Relaxed structures from a DFT study of these cases:
- (cyclopentadienyl)tris(dimethylamido)hafnium adsorbed on a full inhibitor layer of thiophene (bound by thiophene → C4H4S*; 2.7 per nm²) on bare W(110)
- the reaction HfCp(NMe2)3 → Hf(C5H5)(NMe2)2* + NMe2* (HfCp(NMe2)3 = (cyclopentadienyl)tris(dimethylamido)hafnium) at a full inhibitor layer of thiophene (bound by thiophene → C4H4S*; 2.7 per nm²) on bare W(110)
- the reaction HfCp(NMe2)3 → C11H22HfN3* + H* (by C-H scission; HfCp(NMe2)3 = (cyclopentadienyl)tris(dimethylamido)hafnium) at a full inhibitor layer of thiophene (bound by thiophene → C4H4S*; 2.7 per nm²) on bare W(110)
- (cyclopentadienyl)tris(dimethylamido)hafnium adsorbed on a full inhibitor layer of thiophene (bound by thiophene → C4H4S*; 2.7 per nm²), less one molecule per cell, on bare W(110)
- the reaction HfCp(NMe2)3 → C11H22HfN3* + H* (by C-H scission; HfCp(NMe2)3 = (cyclopentadienyl)tris(dimethylamido)hafnium) at a full inhibitor layer of thiophene (bound by thiophene → C4H4S*; 2.7 per nm²), less one molecule per cell, on bare W(110)

They can include metastable forms and reference structures, such as a clean host or a free molecule. Learned potentials proposed many of the starting structures, and made any amorphous part.

A slab (C27H39HfN3S4W84), relaxed in r2SCAN+rVV10 with the first 42 atoms held:
158
Lattice="12.9382 0 0 -5.9863 11.47 0 0 0 30" pbc="T T F"
W 3.862 0.273 6
W 11.586 0.819 6
W 6.373 1.365 6
W 1.159 1.912 6
W 8.883 2.458 6
W 3.669 3.004 6
W -1.545 3.55 6
W 6.179 4.096 6
W 0.965 4.643 6
W 8.69 5.189 6
W 3.476 5.735 6
W -1.738 6.281 6
W 5.986 6.827 6
W 0.772 7.374 6
W 8.497 7.92 6
W 3.283 8.466 6
W -1.931 9.012 6
W 5.793 9.558 6
W 0.579 10.104 6
W -4.635 10.651 6
W 3.09 11.197 6
W 0 0 8.235
W 7.724 0.546 8.235
W 2.51 1.092 8.235
W 10.235 1.639 8.235
W 5.021 2.185 8.235
W -0.193 2.731 8.235
W 7.531 3.277 8.235
W 2.317 3.823 8.235
W 10.042 4.37 8.235
W 4.828 4.916 8.235
W -0.386 5.462 8.235
W 7.338 6.008 8.235
W 2.124 6.554 8.235
W -3.09 7.101 8.235
W 4.635 7.647 8.235
W -0.579 8.193 8.235
W 7.145 8.739 8.235
W 1.931 9.285 8.235
W -3.283 9.832 8.235
W 4.441 10.378 8.235
W -0.772 10.924 8.235
W 1.163 1.91 10.441
W 3.865 0.267 10.503
W 11.566 0.81 10.478
W 6.366 1.357 10.481
W 8.894 2.456 10.47
W 3.663 3.01 10.484
W -1.534 3.578 10.478
W 6.161 4.062 10.478
W 0.962 4.632 10.465
W 8.684 5.199 10.466
W 3.471 5.744 10.45
W -1.745 6.279 10.477
W 5.997 6.813 10.455
W 0.777 7.357 10.473
W 8.504 7.942 10.461
W 3.301 8.495 10.474
W -1.92 9.01 10.471
W 5.79 9.549 10.467
W 0.581 10.117 10.462
W -4.636 10.658 10.463
W 3.084 11.193 10.469
W 0.042 0.024 12.63
W 10.288 1.641 12.636
W 2.309 3.836 12.631
W 7.313 6.037 12.609
W 2.136 6.571 12.607
W -0.578 8.226 12.633
W 7.091 8.678 12.621
W 7.745 0.572 12.686
W 2.509 1.08 12.688
W -0.161 2.69 12.667
W 7.587 3.301 12.664
W 10.027 4.328 12.737
W 4.828 4.968 12.697
W -3.121 7.05 12.652
W 4.6 7.601 12.69
W 1.898 9.297 12.675
W -0.804 10.929 12.724
W 4.961 2.196 12.808
W -0.308 5.51 12.775
W -3.374 9.771 12.752
W 4.529 10.408 12.789
C 5.364 9.009 14.237
C -4.318 11.128 14.176
C 4.155 3.572 14.279
C 0.484 4.112 14.255
S -1.963 5.866 14.531
S -1.727 9.35 14.513
S 2.831 10.701 14.542
S 6.672 1.991 14.557
C 11.191 3.04 14.607
C 6.286 4.794 14.64
C 3.106 7.916 14.634
H -5.38 11.104 14.596
C 7.258 3.686 14.742
H 6.388 9.023 14.701
C -0.3 3.056 14.835
H 3.185 3.35 14.753
C 10.319 4.207 14.832
H 1.445 4.276 14.772
C 2.141 9.031 14.775
C 2.455 0.607 14.936
C 4.864 4.655 14.888
C 4.55 7.996 14.859
C -1.136 11.015 14.894
H 10.716 2.123 15.005
H 6.716 5.724 15.044
H 2.669 6.99 15.044
C 3.863 0.589 15.07
H 1.941 1.383 15.499
H 7.979 3.755 15.545
H 4.252 1.44 15.62
H 0.098 2.376 15.583
H 4.361 5.344 15.56
H 5.002 7.296 15.554
H 1.393 8.967 15.561
H -0.291 11.03 15.58
H 9.638 4.188 15.673
H 7.941 7.583 15.838
H 5.391 11.011 15.941
H -3.599 9.588 16.546
C 7.705 7.451 16.909
H 0.743 0.416 17.017
H 6.714 7 16.997
C 5.525 11.374 16.951
H 8.444 6.733 17.304
H 3.32 9.034 17.331
C 12.724 0.376 17.515
H 3.316 7.283 17.528
N 7.748 8.699 17.634
C -3.868 9.295 17.571
H 3.495 11.158 17.837
H -3.098 8.594 17.926
C 4.529 11.443 17.952
C 3.477 8.236 18.056
H -3.81 10.187 18.204
N 4.804 8.296 18.622
Hf 6.298 9.69 18.667
H 4.968 6.197 18.828
H 2.696 8.304 18.829
C 12.472 0.735 18.862
C 11.106 0.484 19.129
C 5.054 7.114 19.431
H 0.261 1.112 19.565
H 6.059 7.131 19.86
H 8.363 7.965 20.029
H 10.597 0.652 20.067
H 4.34 7.028 20.264
N 7.136 9.598 20.545
C 8.123 8.589 20.89
H -3.881 9.05 21.247
H 6.135 11.191 21.496
H 7.763 7.935 21.7
C 6.879 10.424 21.707
H -5.143 10.925 22.057
H 6.505 9.823 22.55

A slab (C27H39HfN3S4W84), relaxed in r2SCAN+rVV10 with the first 42 atoms held:
158
Lattice="12.9382 0 0 -5.9863 11.47 0 0 0 30" pbc="T T F"
W 3.862 0.273 6
W 11.586 0.819 6
W 6.373 1.365 6
W 1.159 1.912 6
W 8.883 2.458 6
W 3.669 3.004 6
W -1.545 3.55 6
W 6.179 4.096 6
W 0.965 4.643 6
W 8.69 5.189 6
W 3.476 5.735 6
W -1.738 6.281 6
W 5.986 6.827 6
W 0.772 7.374 6
W 8.497 7.92 6
W 3.283 8.466 6
W -1.931 9.012 6
W 5.793 9.558 6
W 0.579 10.104 6
W -4.635 10.651 6
W 3.09 11.197 6
W 0 0 8.235
W 7.724 0.546 8.235
W 2.51 1.092 8.235
W 10.235 1.639 8.235
W 5.021 2.185 8.235
W -0.193 2.731 8.235
W 7.531 3.277 8.235
W 2.317 3.823 8.235
W 10.042 4.37 8.235
W 4.828 4.916 8.235
W -0.386 5.462 8.235
W 7.338 6.008 8.235
W 2.124 6.554 8.235
W -3.09 7.101 8.235
W 4.635 7.647 8.235
W -0.579 8.193 8.235
W 7.145 8.739 8.235
W 1.931 9.285 8.235
W -3.283 9.832 8.235
W 4.441 10.378 8.235
W -0.772 10.924 8.235
W 1.162 1.911 10.442
W 3.47 5.742 10.448
W 3.864 0.268 10.504
W 11.566 0.809 10.478
W 6.366 1.357 10.48
W 8.895 2.456 10.469
W 3.663 3.011 10.485
W -1.534 3.577 10.478
W 6.162 4.062 10.477
W 0.961 4.632 10.464
W 8.684 5.198 10.466
W -1.745 6.279 10.476
W 5.997 6.812 10.454
W 0.778 7.358 10.475
W 8.503 7.941 10.462
W 3.3 8.496 10.473
W -1.919 9.01 10.47
W 5.79 9.551 10.468
W 0.581 10.117 10.464
W -4.635 10.657 10.462
W 3.085 11.192 10.473
W 0.044 0.021 12.63
W 10.287 1.642 12.633
W 2.306 3.835 12.632
W 7.312 6.037 12.61
W 2.132 6.572 12.604
W -0.575 8.227 12.635
W 7.091 8.675 12.623
W 7.745 0.578 12.686
W 2.508 1.082 12.69
W -0.16 2.691 12.664
W 7.586 3.303 12.66
W 10.028 4.33 12.736
W 4.825 4.967 12.691
W -3.121 7.05 12.652
W 4.602 7.602 12.681
W 1.902 9.298 12.687
W -3.37 9.77 12.745
W -0.803 10.93 12.725
W 4.961 2.199 12.809
W -0.308 5.508 12.776
W 4.534 10.408 12.798
C 5.356 8.996 14.242
C -4.318 11.122 14.167
C 4.142 3.576 14.272
C 0.477 4.109 14.258
S -1.961 5.867 14.531
S -1.725 9.356 14.515
S 2.838 10.719 14.547
S 6.671 2.011 14.563
C 11.185 3.038 14.606
C 6.262 4.814 14.644
C 3.082 7.93 14.609
H -5.384 11.098 14.583
H 3.17 3.353 14.745
C 7.245 3.716 14.734
H 6.38 8.985 14.707
C -0.306 3.05 14.833
C 10.317 4.207 14.832
H 1.437 4.279 14.777
C 4.53 7.982 14.845
C 2.138 9.058 14.79
C 2.447 0.591 14.945
C 4.843 4.664 14.88
C -1.134 11.024 14.89
H 10.703 2.12 14.993
H 2.629 7.001 15
C 3.855 0.589 15.074
H 6.67 5.749 15.056
H 1.923 1.343 15.532
H 7.97 3.795 15.533
H 4.339 5.363 15.538
H 4.965 7.275 15.549
H 4.237 1.439 15.63
H 0.099 2.361 15.57
H 1.385 8.994 15.572
H -0.291 11.039 15.578
H 9.634 4.19 15.672
H -4.358 8.646 15.744
H 8.438 6.318 16.074
H 5.723 10.38 16.664
C -4.535 8.79 16.82
H -4.975 9.777 16.96
H 2.908 5.502 17.055
C 8.196 6.459 17.139
H 3.378 9.223 17.126
H -3.543 8.791 17.301
N 7.558 7.746 17.361
H 7.555 5.63 17.454
H 4.931 4.19 17.556
H 2.789 7.174 17.621
C 5.353 10.089 17.637
H 9.146 6.378 17.692
C 3.154 6.183 17.888
C 4.108 9.471 17.88
N 4.573 6.194 18.175
C 5.011 4.832 18.447
Hf 5.885 7.756 18.544
H 6.046 4.811 18.793
H 2.571 5.825 18.753
C 6.017 10.238 18.879
H 7 10.659 19.03
H 4.395 4.371 19.235
C 3.997 9.237 19.273
H 8.741 7.561 19.804
H 3.164 8.765 19.773
C 5.175 9.717 19.893
N 6.767 6.996 20.22
C 8.138 7.193 20.636
H 5.402 9.678 20.947
H 8.585 6.253 20.994
H 4.918 6.368 20.996
C 5.954 6.51 21.315
H 8.218 7.918 21.462
H 6.322 5.542 21.688
H 5.952 7.205 22.171

A slab (C27H39HfN3S4W84), relaxed in r2SCAN+rVV10 with the first 42 atoms held:
158
Lattice="12.9382 0 0 -5.9863 11.47 0 0 0 30" pbc="T T F"
W 3.862 0.273 6
W 11.586 0.819 6
W 6.373 1.365 6
W 1.159 1.912 6
W 8.883 2.458 6
W 3.669 3.004 6
W -1.545 3.55 6
W 6.179 4.096 6
W 0.965 4.643 6
W 8.69 5.189 6
W 3.476 5.735 6
W -1.738 6.281 6
W 5.986 6.827 6
W 0.772 7.374 6
W 8.497 7.92 6
W 3.283 8.466 6
W -1.931 9.012 6
W 5.793 9.558 6
W 0.579 10.104 6
W -4.635 10.651 6
W 3.09 11.197 6
W 0 0 8.235
W 7.724 0.546 8.235
W 2.51 1.092 8.235
W 10.235 1.639 8.235
W 5.021 2.185 8.235
W -0.193 2.731 8.235
W 7.531 3.277 8.235
W 2.317 3.823 8.235
W 10.042 4.37 8.235
W 4.828 4.916 8.235
W -0.386 5.462 8.235
W 7.338 6.008 8.235
W 2.124 6.554 8.235
W -3.09 7.101 8.235
W 4.635 7.647 8.235
W -0.579 8.193 8.235
W 7.145 8.739 8.235
W 1.931 9.285 8.235
W -3.283 9.832 8.235
W 4.441 10.378 8.235
W -0.772 10.924 8.235
W 1.166 1.912 10.439
W 3.867 0.269 10.5
W 11.569 0.809 10.476
W 6.369 1.357 10.479
W 8.897 2.454 10.465
W 3.665 3.014 10.483
W -1.532 3.578 10.475
W 6.162 4.062 10.478
W 0.958 4.635 10.463
W 8.688 5.194 10.461
W 3.468 5.744 10.451
W -1.746 6.279 10.477
W 5.994 6.814 10.457
W 0.774 7.359 10.475
W 8.505 7.942 10.466
W 3.298 8.498 10.475
W -1.922 9.01 10.473
W 5.791 9.547 10.472
W 0.581 10.117 10.462
W -4.634 10.655 10.462
W 3.085 11.193 10.472
W 0.052 0.022 12.622
W 10.293 1.635 12.625
W 7.583 3.304 12.648
W 2.303 3.841 12.625
W 7.308 6.017 12.595
W 2.123 6.572 12.604
W -0.587 8.232 12.639
W 7.745 0.569 12.69
W 2.517 1.09 12.672
W -0.158 2.697 12.662
W 10.032 4.321 12.724
W 4.83 4.969 12.709
W -3.099 7.056 12.671
W 4.582 7.603 12.683
W 7.096 8.694 12.667
W 1.898 9.304 12.674
W -0.799 10.937 12.725
W 4.97 2.204 12.802
W -0.323 5.513 12.786
W -3.361 9.792 12.753
W 4.54 10.402 12.8
H 8.123 7.284 13.728
C 5.348 9 14.226
C -4.303 11.159 14.159
C 4.115 3.562 14.254
C 0.481 4.115 14.257
S -1.726 9.364 14.53
S 6.677 2.04 14.569
C 11.194 3.024 14.588
S -1.967 5.846 14.562
S 2.839 10.7 14.551
H -5.38 11.157 14.554
H 3.13 3.326 14.698
C 7.214 3.77 14.719
C 6.198 4.84 14.725
C 3.114 7.902 14.653
H 6.395 8.999 14.661
C -0.3 3.046 14.827
C 10.306 4.178 14.821
H 1.437 4.291 14.777
C 2.154 9.023 14.781
C 2.463 0.62 14.945
C 4.785 4.648 14.904
C 4.56 7.967 14.853
C -1.128 11.032 14.899
H 10.717 2.093 14.957
H 2.665 6.972 15.044
C 3.87 0.602 15.088
H 6.579 5.76 15.182
H 1.943 1.398 15.504
H 7.974 3.851 15.487
H 4.227 5.337 15.534
H 5.039 7.24 15.506
H 4.258 1.452 15.64
H 0.112 2.355 15.56
H 1.392 8.963 15.555
H -0.273 11.05 15.572
H 9.626 4.132 15.665
H -4.352 9.321 15.763
H 8.234 7.579 16.319
H 6.128 10.698 16.289
C 8.007 8.637 16.376
H -5.219 11.072 16.996
H 3.887 9.394 17.078
C 6.796 10.501 17.136
H 8.151 5.333 17.16
N 7.088 9.067 17.213
H 5.983 4.127 17.284
H 3.42 6.784 17.386
C 3.936 8.851 18.011
H 6.301 10.844 18.044
C 5.734 4.653 18.213
H 4.66 4.83 18.217
C 7.899 5.67 18.175
C 3.685 7.471 18.175
N 6.464 5.898 18.322
H 8.474 6.583 18.374
Hf 6.134 7.838 18.735
H 8.255 4.907 18.881
H 5.979 3.982 19.049
C 4.268 9.383 19.284
C 3.869 7.147 19.542
H 4.503 10.415 19.499
H 3.765 6.167 19.983
H 7.173 10.241 20.085
C 4.223 8.33 20.231
N 7.387 8.157 20.307
C 7.585 9.509 20.787
H 7.711 6.171 20.896
H -4.285 9.742 20.897
C 7.902 7.186 21.246
H 4.436 8.415 21.286
H 8.987 7.3 21.386
H 7.106 9.677 21.765
H 7.435 7.294 22.237

A slab (C27H39HfN3S4W84, net moment 0.6 μB), relaxed in r2SCAN+rVV10 with the first 42 atoms held:
158
Lattice="12.9382 0 0 -5.9863 11.47 0 0 0 30" pbc="T T F"
W 3.862 0.273 6
W 11.586 0.819 6
W 6.373 1.365 6
W 1.159 1.912 6
W 8.883 2.458 6
W 3.669 3.004 6
W -1.545 3.55 6
W 6.179 4.096 6
W 0.965 4.643 6
W 8.69 5.189 6
W 3.476 5.735 6
W -1.738 6.281 6
W 5.986 6.827 6
W 0.772 7.374 6
W 8.497 7.92 6
W 3.283 8.466 6
W -1.931 9.012 6
W 5.793 9.558 6
W 0.579 10.104 6
W -4.635 10.651 6
W 3.09 11.197 6
W 0 0 8.235
W 7.724 0.546 8.235
W 2.51 1.092 8.235
W 10.235 1.639 8.235
W 5.021 2.185 8.235
W -0.193 2.731 8.235
W 7.531 3.277 8.235
W 2.317 3.823 8.235
W 10.042 4.37 8.235
W 4.828 4.916 8.235
W -0.386 5.462 8.235
W 7.338 6.008 8.235
W 2.124 6.554 8.235
W -3.09 7.101 8.235
W 4.635 7.647 8.235
W -0.579 8.193 8.235
W 7.145 8.739 8.235
W 1.931 9.285 8.235
W -3.283 9.832 8.235
W 4.441 10.378 8.235
W -0.772 10.924 8.235
W 1.166 1.911 10.44
W 3.867 0.269 10.501
W 11.569 0.809 10.476
W 6.369 1.357 10.479
W 8.897 2.454 10.464
W 3.665 3.014 10.484
W -1.532 3.577 10.474
W 6.162 4.062 10.478
W 0.958 4.635 10.463
W 8.688 5.195 10.462
W 3.468 5.743 10.45
W -1.746 6.279 10.477
W 5.994 6.813 10.456
W 0.775 7.36 10.475
W 8.504 7.942 10.467
W 3.298 8.497 10.474
W -1.921 9.01 10.473
W 5.792 9.547 10.472
W 0.582 10.117 10.463
W -4.633 10.655 10.462
W 3.085 11.193 10.473
W 0.052 0.021 12.623
W 10.293 1.636 12.625
W 7.583 3.304 12.645
W 2.303 3.839 12.626
W 7.308 6.017 12.597
W 2.122 6.571 12.602
W -0.584 8.232 12.64
W 7.744 0.572 12.689
W 2.515 1.087 12.677
W -0.158 2.696 12.662
W 10.032 4.322 12.724
W 4.829 4.971 12.708
W -3.098 7.056 12.674
W 4.585 7.604 12.678
W 7.096 8.696 12.662
W 1.9 9.303 12.681
W -0.797 10.938 12.725
W 4.97 2.206 12.804
W -0.324 5.513 12.785
W -3.358 9.79 12.752
W 4.54 10.404 12.8
H 8.124 7.291 13.727
C 5.342 8.998 14.231
C -4.305 11.148 14.163
C 4.113 3.564 14.254
C 0.479 4.114 14.257
S -1.721 9.367 14.528
S 2.84 10.713 14.549
S 6.678 2.053 14.572
C 11.192 3.023 14.588
S -1.966 5.846 14.56
C 3.091 7.918 14.63
H -5.379 11.141 14.563
H 3.127 3.327 14.696
C 7.209 3.788 14.714
C 6.188 4.853 14.731
H 6.379 8.996 14.679
C -0.302 3.046 14.827
C 10.304 4.178 14.82
H 1.434 4.292 14.778
C 4.539 7.969 14.845
C 2.143 9.045 14.788
C 2.459 0.613 14.946
C 4.777 4.651 14.905
C -1.126 11.037 14.896
H 10.714 2.094 14.958
H 2.632 6.987 15.01
C 3.866 0.603 15.087
H 6.564 5.771 15.195
H 1.936 1.384 15.51
H 7.972 3.875 15.478
H 4.214 5.339 15.532
H 5.001 7.251 15.518
H 4.25 1.453 15.642
H 0.11 2.355 15.56
H 1.39 8.986 15.569
H -0.274 11.056 15.571
H 9.625 4.135 15.665
H -4.392 9.214 15.844
H 6.123 10.62 16.301
H 8.185 7.477 16.419
C 7.96 8.536 16.457
H 3.855 9.343 17.116
H -5.262 10.984 17.091
C 6.744 10.418 17.183
H 5.959 4.05 17.3
H 8.149 5.202 17.289
N 7.025 8.985 17.291
H 3.383 6.725 17.373
C 3.884 8.784 18.04
H 6.205 10.774 18.061
C 5.678 4.581 18.217
H 4.607 4.772 18.174
C 3.635 7.401 18.177
C 7.856 5.559 18.286
N 6.42 5.816 18.36
H 8.437 6.464 18.499
Hf 6.072 7.76 18.778
H 8.161 4.799 19.018
H 5.876 3.905 19.062
C 4.194 9.295 19.326
C 3.791 7.055 19.542
H 4.428 10.323 19.563
H 3.681 6.068 19.965
H 7.244 10.152 20.073
C 4.132 8.227 20.256
N 7.297 8.07 20.376
C 7.559 9.421 20.823
H 7.476 6.085 21.029
H -4.305 9.585 20.995
H 4.327 8.295 21.315
C 7.706 7.098 21.365
H 8.787 7.154 21.559
H 7.036 9.657 21.764
H 7.196 7.256 22.328

A slab (C27H39HfN3S4W84), relaxed in r2SCAN+rVV10 with the first 42 atoms held:
158
Lattice="12.9382 0 0 -5.9863 11.47 0 0 0 30" pbc="T T F"
W 3.862 0.273 6
W 11.586 0.819 6
W 6.373 1.365 6
W 1.159 1.912 6
W 8.883 2.458 6
W 3.669 3.004 6
W -1.545 3.55 6
W 6.179 4.096 6
W 0.965 4.643 6
W 8.69 5.189 6
W 3.476 5.735 6
W -1.738 6.281 6
W 5.986 6.827 6
W 0.772 7.374 6
W 8.497 7.92 6
W 3.283 8.466 6
W -1.931 9.012 6
W 5.793 9.558 6
W 0.579 10.104 6
W -4.635 10.651 6
W 3.09 11.197 6
W 0 0 8.235
W 7.724 0.546 8.235
W 2.51 1.092 8.235
W 10.235 1.639 8.235
W 5.021 2.185 8.235
W -0.193 2.731 8.235
W 7.531 3.277 8.235
W 2.317 3.823 8.235
W 10.042 4.37 8.235
W 4.828 4.916 8.235
W -0.386 5.462 8.235
W 7.338 6.008 8.235
W 2.124 6.554 8.235
W -3.09 7.101 8.235
W 4.635 7.647 8.235
W -0.579 8.193 8.235
W 7.145 8.739 8.235
W 1.931 9.285 8.235
W -3.283 9.832 8.235
W 4.441 10.378 8.235
W -0.772 10.924 8.235
W 6.368 1.37 10.448
W 1.166 1.905 10.44
W 8.899 2.461 10.449
W 0.954 4.619 10.443
W 0.576 10.114 10.449
W -4.629 10.649 10.447
W 3.861 0.269 10.484
W 11.578 0.789 10.453
W 3.666 3.016 10.478
W -1.535 3.565 10.48
W 6.168 4.096 10.496
W 8.697 5.224 10.5
W 3.464 5.745 10.455
W -1.733 6.291 10.482
W 5.991 6.811 10.462
W 0.766 7.359 10.487
W 8.502 7.914 10.513
W 3.292 8.494 10.465
W -1.927 8.981 10.499
W 5.788 9.536 10.459
W 3.088 11.198 10.473
W -0.148 2.652 12.635
W 7.569 3.317 12.591
W 2.316 3.841 12.621
W 2.124 6.54 12.578
W 7.09 8.698 12.572
W -0.777 10.961 12.645
W -5.948 11.436 12.589
W 7.701 0.595 12.66
W 2.518 1.08 12.665
W 10.279 1.636 12.655
W 10.092 4.296 12.686
W 4.835 5.003 12.719
W 4.6 7.62 12.675
W -0.582 8.22 12.727
W 1.878 9.294 12.675
W -3.353 9.81 12.737
W 4.959 2.22 12.784
W -0.364 5.412 12.775
W 7.375 6.005 12.803
W 4.492 10.41 12.789
W -3.127 7.017 12.865
C 4.057 3.576 14.201
C -4.314 11.153 14.156
C 0.364 4.053 14.267
C 5.144 9.046 14.323
C 10.192 3.007 14.403
S 6.673 2.099 14.534
C 2.902 7.947 14.504
S -1.708 9.593 14.513
S 2.77 10.762 14.521
H 3.034 3.369 14.605
S -1.191 6.742 14.599
N 8.513 6.764 14.632
H -5.391 11.126 14.554
C 7.163 3.843 14.679
H 7.859 8.787 14.734
C 11.413 2.371 14.806
H 1.287 4.377 14.777
C 6.105 4.863 14.815
H 2.405 7.008 14.839
C 4.338 7.992 14.839
C 2.01 9.104 14.759
C -1.126 11.245 14.795
C 2.417 0.647 14.928
C -0.188 2.877 14.87
C 4.701 4.62 14.921
H 6.059 9.219 14.878
C 3.819 0.771 14.992
H 9.356 2.693 15.037
H 9.471 5 15.289
H 11.319 1.459 15.404
H 7.953 3.896 15.413
H 6.414 5.739 15.379
C 8.047 7.928 15.38
H 1.868 1.365 15.529
H 0.455 2.295 15.523
H 4.108 5.301 15.525
H -0.284 11.3 15.481
H 4.152 1.626 15.57
H 4.718 7.324 15.609
H 1.272 9.066 15.553
C 8.979 5.88 15.694
H 7.152 7.689 15.974
H -4.109 8.281 16.066
H -1.233 4.442 16.33
H -3.238 6.423 16.319
H 8.163 5.6 16.377
H 10.184 3.884 16.996
H 2.362 4.43 17.006
H 3.228 6.545 17.026
H -2.525 9.437 16.966
H 0.121 9.837 17.079
C -1.743 4.199 17.276
Hf -0.744 6.797 17.26
H 2.251 7.983 17.289
H 0.69 4.088 17.444
N 1.193 6.147 17.375
C 1.526 4.754 17.642
C 2.384 6.946 17.597
H -1.225 3.33 17.706
C -1.857 9.013 17.697
C -0.453 9.22 17.753
N -1.768 5.331 18.177
H 1.84 4.612 18.687
H 2.685 6.928 18.657
C -2.219 8.183 18.776
C 0.041 8.529 18.882
H -3.215 7.823 18.984
H 9.339 4.789 19.052
H 1.066 8.496 19.211
C -2.566 5.033 19.34
C -1.043 7.873 19.503
H -2.167 4.159 19.873
H -2.595 5.867 20.036
H -0.972 7.241 20.374

A slab (C23H35HfN3S3W84), relaxed in r2SCAN+rVV10 with the first 42 atoms held:
149
Lattice="12.9382 0 0 -5.9863 11.47 0 0 0 27.5" pbc="T T F"
W 3.862 0.273 6
W 11.586 0.819 6
W 6.373 1.365 6
W 1.159 1.912 6
W 8.883 2.458 6
W 3.669 3.004 6
W -1.545 3.55 6
W 6.179 4.096 6
W 0.965 4.643 6
W 8.69 5.189 6
W 3.476 5.735 6
W -1.738 6.281 6
W 5.986 6.827 6
W 0.772 7.374 6
W 8.497 7.92 6
W 3.283 8.466 6
W -1.931 9.012 6
W 5.793 9.558 6
W 0.579 10.104 6
W -4.635 10.651 6
W 3.09 11.197 6
W 0 0 8.235
W 7.724 0.546 8.235
W 2.51 1.092 8.235
W 10.235 1.639 8.235
W 5.021 2.185 8.235
W -0.193 2.731 8.235
W 7.531 3.277 8.235
W 2.317 3.823 8.235
W 10.042 4.37 8.235
W 4.828 4.916 8.235
W -0.386 5.462 8.235
W 7.338 6.008 8.235
W 2.124 6.554 8.235
W -3.09 7.101 8.235
W 4.635 7.647 8.235
W -0.579 8.193 8.235
W 7.145 8.739 8.235
W 1.931 9.285 8.235
W -3.283 9.832 8.235
W 4.441 10.378 8.235
W -0.772 10.924 8.235
W 1.158 1.916 10.428
W 3.851 0.253 10.476
W 11.568 0.805 10.486
W 6.358 1.365 10.472
W 8.881 2.47 10.48
W 3.672 3.006 10.473
W -1.537 3.581 10.476
W 6.179 4.09 10.466
W 0.967 4.638 10.475
W 8.691 5.208 10.46
W 3.487 5.734 10.478
W -1.74 6.283 10.481
W 6 6.817 10.456
W 0.783 7.358 10.486
W 8.507 7.951 10.468
W 3.302 8.488 10.482
W -1.923 9.012 10.483
W 5.788 9.55 10.476
W 0.58 10.107 10.451
W -4.633 10.658 10.477
W 3.077 11.2 10.477
W 0.063 0.022 12.649
W 5.026 2.211 12.639
W -0.192 2.683 12.643
W 7.522 3.249 12.627
W 2.29 3.873 12.642
W 7.324 5.981 12.585
W 2.14 6.575 12.65
W 7.107 8.692 12.629
W 7.766 0.578 12.654
W 2.528 1.158 12.652
W 10.269 1.64 12.654
W 9.986 4.344 12.721
W 4.813 4.886 12.666
W -3.111 7.072 12.66
W 4.639 7.574 12.7
W -0.586 8.237 12.663
W 1.907 9.282 12.688
W -0.743 10.962 12.691
W -0.332 5.524 12.782
W -3.364 9.792 12.797
W 4.55 10.415 12.785
C 0.511 4.084 14.204
C 5.361 9.015 14.237
C -4.181 11.237 14.225
S -2.022 5.833 14.546
S -1.653 9.479 14.548
S 2.834 10.771 14.526
C 4.086 0.812 14.624
C 11.183 3.028 14.622
H 1.55 4.09 14.644
C 3.077 7.973 14.641
H 6.385 9.031 14.7
H -5.207 11.22 14.696
C 2.634 0.787 14.826
C -0.299 3.066 14.823
C 10.241 4.154 14.819
C 2.133 9.105 14.793
C -0.965 11.15 14.796
H 5.073 5.37 14.934
C 4.531 8.015 14.859
H 4.54 1.737 15.018
H 10.74 2.096 15.017
H 2.627 7.057 15.062
H 2.216 1.521 15.512
H 0.129 2.35 15.521
H 7.133 6.129 15.481
H 9.514 4.101 15.623
H 4.945 7.342 15.605
H 1.385 9.06 15.58
H -0.206 11.208 15.57
C 4.892 4.565 15.657
H 6.914 3.658 15.892
H 7.744 7.677 16.078
C 5.883 3.715 16.213
H 2.752 4.87 16.193
H 8.68 6.212 16.347
C 7.653 6.607 16.319
C 3.681 4.346 16.358
C 5.281 2.966 17.244
C 3.918 3.355 17.334
H 3.575 8.801 17.438
N 6.965 6.397 17.575
H 1.851 7.031 17.614
H 5.768 2.223 17.86
H 3.195 2.963 18.036
Hf 5.25 5.398 18.047
H 5.194 8.49 18.082
C 4.132 8.3 18.245
N 3.863 6.874 18.272
C 2.447 6.627 18.449
H 2.234 5.558 18.526
H 7.769 8.144 18.464
C 7.701 7.061 18.644
H 8.731 6.68 18.711
H 3.836 8.777 19.191
H 7.246 3.728 19.398
H 2.072 7.101 19.369
H 7.215 6.905 19.609
N 5.558 4.842 19.982
C 6.647 3.939 20.29
H 6.292 2.977 20.692
H 3.998 5.878 20.915
H 7.327 4.374 21.039
C 4.796 5.178 21.164
H 4.343 4.288 21.627
H 5.433 5.647 21.93
